Relaxed structures from a DFT study of Be on Nb's site in Nb (Im-3m)

They can include metastable forms and reference structures, such as a clean host or a free molecule. Learned potentials proposed many of the starting structures, and made any amorphous part.

A periodic cell (BeNb215), relaxed in r2SCAN:
216
Lattice="-9.9131 9.9131 9.9131 9.9131 -9.9131 9.9131 9.9131 9.9131 -9.9131" pbc="T T T"
Nb 8.289 8.289 -8.289
Nb 6.605 6.605 -6.605
Nb 9.913 6.618 -6.618
Nb 6.618 9.913 -6.618
Nb 4.957 4.957 -4.957
Nb 8.261 4.96 -4.96
Nb 11.565 4.96 -4.96
Nb 4.96 8.261 -4.96
Nb 8.264 8.264 -4.983
Nb 4.96 11.565 -4.96
Nb 3.308 3.308 -3.308
Nb 6.606 3.303 -3.303
Nb 9.913 3.303 -3.303
Nb 13.221 3.303 -3.303
Nb 3.303 6.606 -3.303
Nb 6.61 6.61 -3.307
Nb 9.913 6.612 -3.312
Nb 3.303 9.913 -3.303
Nb 6.612 9.913 -3.312
Nb 3.303 13.221 -3.303
Nb 8.256 1.653 -1.653
Nb 11.571 1.653 -1.653
Nb 4.953 4.953 -1.652
Nb 8.26 4.957 -1.654
Nb 11.567 4.957 -1.654
Nb 1.653 8.256 -1.653
Nb 4.957 8.26 -1.654
Nb 8.26 8.26 -1.658
Nb 1.653 11.571 -1.653
Nb 4.957 11.567 -1.654
Nb 1.624 1.624 -1.624
Nb 4.93 1.649 -1.649
Nb 14.897 1.649 -1.649
Nb 1.649 4.93 -1.649
Nb 1.649 14.897 -1.649
Be 0 0 0
Nb 3.269 0 0
Nb 6.611 0 0
Nb 9.913 0 0
Nb 13.215 0 0
Nb 16.557 0 0
Nb 0 3.269 0
Nb 3.295 3.295 0
Nb 6.601 3.301 0
Nb 9.913 3.305 0
Nb 13.225 3.301 0
Nb 0 6.611 0
Nb 3.301 6.601 0
Nb 6.61 6.61 0
Nb 9.913 6.609 0
Nb 0 9.913 0
Nb 3.305 9.913 0
Nb 6.609 9.913 0
Nb 0 13.215 0
Nb 3.301 13.225 0
Nb 0 16.557 0
Nb 1.624 -1.624 1.624
Nb 4.93 -1.649 1.649
Nb 14.897 -1.649 1.649
Nb -1.624 1.624 1.624
Nb 1.624 1.624 1.624
Nb 4.93 1.649 1.649
Nb 14.897 1.649 1.649
Nb -1.649 4.93 1.649
Nb 1.649 4.93 1.649
Nb -1.649 14.897 1.649
Nb 1.649 14.897 1.649
Nb 8.256 -1.653 1.653
Nb 11.571 -1.653 1.653
Nb 8.256 1.653 1.653
Nb 11.571 1.653 1.653
Nb 4.953 4.953 1.652
Nb 8.26 4.957 1.654
Nb 11.567 4.957 1.654
Nb -1.653 8.256 1.653
Nb 1.653 8.256 1.653
Nb 4.957 8.26 1.654
Nb 8.26 8.26 1.658
Nb -1.653 11.571 1.653
Nb 1.653 11.571 1.653
Nb 4.957 11.567 1.654
Nb 3.308 -3.308 3.308
Nb 6.606 -3.303 3.303
Nb 9.913 -3.303 3.303
Nb 13.221 -3.303 3.303
Nb 0 0 3.269
Nb 3.295 0 3.295
Nb 6.601 0 3.301
Nb 9.913 0 3.305
Nb 13.225 0 3.301
Nb -3.308 3.308 3.308
Nb 0 3.295 3.295
Nb 3.308 3.308 3.308
Nb 6.606 3.303 3.303
Nb 9.913 3.303 3.303
Nb 13.221 3.303 3.303
Nb -3.303 6.606 3.303
Nb 0 6.601 3.301
Nb 3.303 6.606 3.303
Nb 6.61 6.61 3.307
Nb 9.913 6.612 3.312
Nb -3.303 9.913 3.303
Nb 0 9.913 3.305
Nb 3.303 9.913 3.303
Nb 6.612 9.913 3.312
Nb -3.303 13.221 3.303
Nb 0 13.225 3.301
Nb 3.303 13.221 3.303
Nb 1.649 -1.649 4.93
Nb -1.649 1.649 4.93
Nb 1.649 1.649 4.93
Nb 4.957 -4.957 4.957
Nb 8.261 -4.96 4.96
Nb 11.565 -4.96 4.96
Nb 4.953 -1.652 4.953
Nb 8.26 -1.654 4.957
Nb 11.567 -1.654 4.957
Nb 4.953 1.652 4.953
Nb 8.26 1.654 4.957
Nb 11.567 1.654 4.957
Nb -4.957 4.957 4.957
Nb -1.652 4.953 4.953
Nb 1.652 4.953 4.953
Nb 4.957 4.957 4.957
Nb 8.261 4.96 4.96
Nb 11.565 4.96 4.96
Nb -4.96 8.261 4.96
Nb -1.654 8.26 4.957
Nb 1.654 8.26 4.957
Nb 4.96 8.261 4.96
Nb 8.264 8.264 4.983
Nb -4.96 11.565 4.96
Nb -1.654 11.567 4.957
Nb 1.654 11.567 4.957
Nb 4.96 11.565 4.96
Nb 6.605 -6.605 6.605
Nb 9.913 -6.618 6.618
Nb 3.303 -3.303 6.606
Nb 6.61 -3.307 6.61
Nb 9.913 -3.312 6.612
Nb 0 0 6.611
Nb 3.301 0 6.601
Nb 6.61 0 6.61
Nb 9.913 0 6.609
Nb -3.303 3.303 6.606
Nb 0 3.301 6.601
Nb 3.303 3.303 6.606
Nb 6.61 3.307 6.61
Nb 9.913 3.312 6.612
Nb -6.605 6.605 6.605
Nb -3.307 6.61 6.61
Nb 0 6.61 6.61
Nb 3.307 6.61 6.61
Nb 6.605 6.605 6.605
Nb 9.913 6.618 6.618
Nb -6.618 9.913 6.618
Nb -3.312 9.913 6.612
Nb 0 9.913 6.609
Nb 3.312 9.913 6.612
Nb 6.618 9.913 6.618
Nb 8.289 -8.289 8.289
Nb 4.96 -4.96 8.261
Nb 8.264 -4.983 8.264
Nb 1.653 -1.653 8.256
Nb 4.957 -1.654 8.26
Nb 8.26 -1.658 8.26
Nb -1.653 1.653 8.256
Nb 1.653 1.653 8.256
Nb 4.957 1.654 8.26
Nb 8.26 1.658 8.26
Nb -4.96 4.96 8.261
Nb -1.654 4.957 8.26
Nb 1.654 4.957 8.26
Nb 4.96 4.96 8.261
Nb 8.264 4.983 8.264
Nb -8.289 8.289 8.289
Nb -4.983 8.264 8.264
Nb -1.658 8.26 8.26
Nb 1.658 8.26 8.26
Nb 4.983 8.264 8.264
Nb 8.289 8.289 8.289
Nb 6.618 -6.618 9.913
Nb 3.303 -3.303 9.913
Nb 6.612 -3.312 9.913
Nb 0 0 9.913
Nb 3.305 0 9.913
Nb 6.609 0 9.913
Nb -3.303 3.303 9.913
Nb 0 3.305 9.913
Nb 3.303 3.303 9.913
Nb 6.612 3.312 9.913
Nb -6.618 6.618 9.913
Nb -3.312 6.612 9.913
Nb 0 6.609 9.913
Nb 3.312 6.612 9.913
Nb 6.618 6.618 9.913
Nb 4.96 -4.96 11.565
Nb 1.653 -1.653 11.571
Nb 4.957 -1.654 11.567
Nb -1.653 1.653 11.571
Nb 1.653 1.653 11.571
Nb 4.957 1.654 11.567
Nb -4.96 4.96 11.565
Nb -1.654 4.957 11.567
Nb 1.654 4.957 11.567
Nb 4.96 4.96 11.565
Nb 3.303 -3.303 13.221
Nb 0 0 13.215
Nb 3.301 0 13.225
Nb -3.303 3.303 13.221
Nb 0 3.301 13.225
Nb 3.303 3.303 13.221
Nb 1.649 -1.649 14.897
Nb -1.649 1.649 14.897
Nb 1.649 1.649 14.897
Nb 0 0 16.557
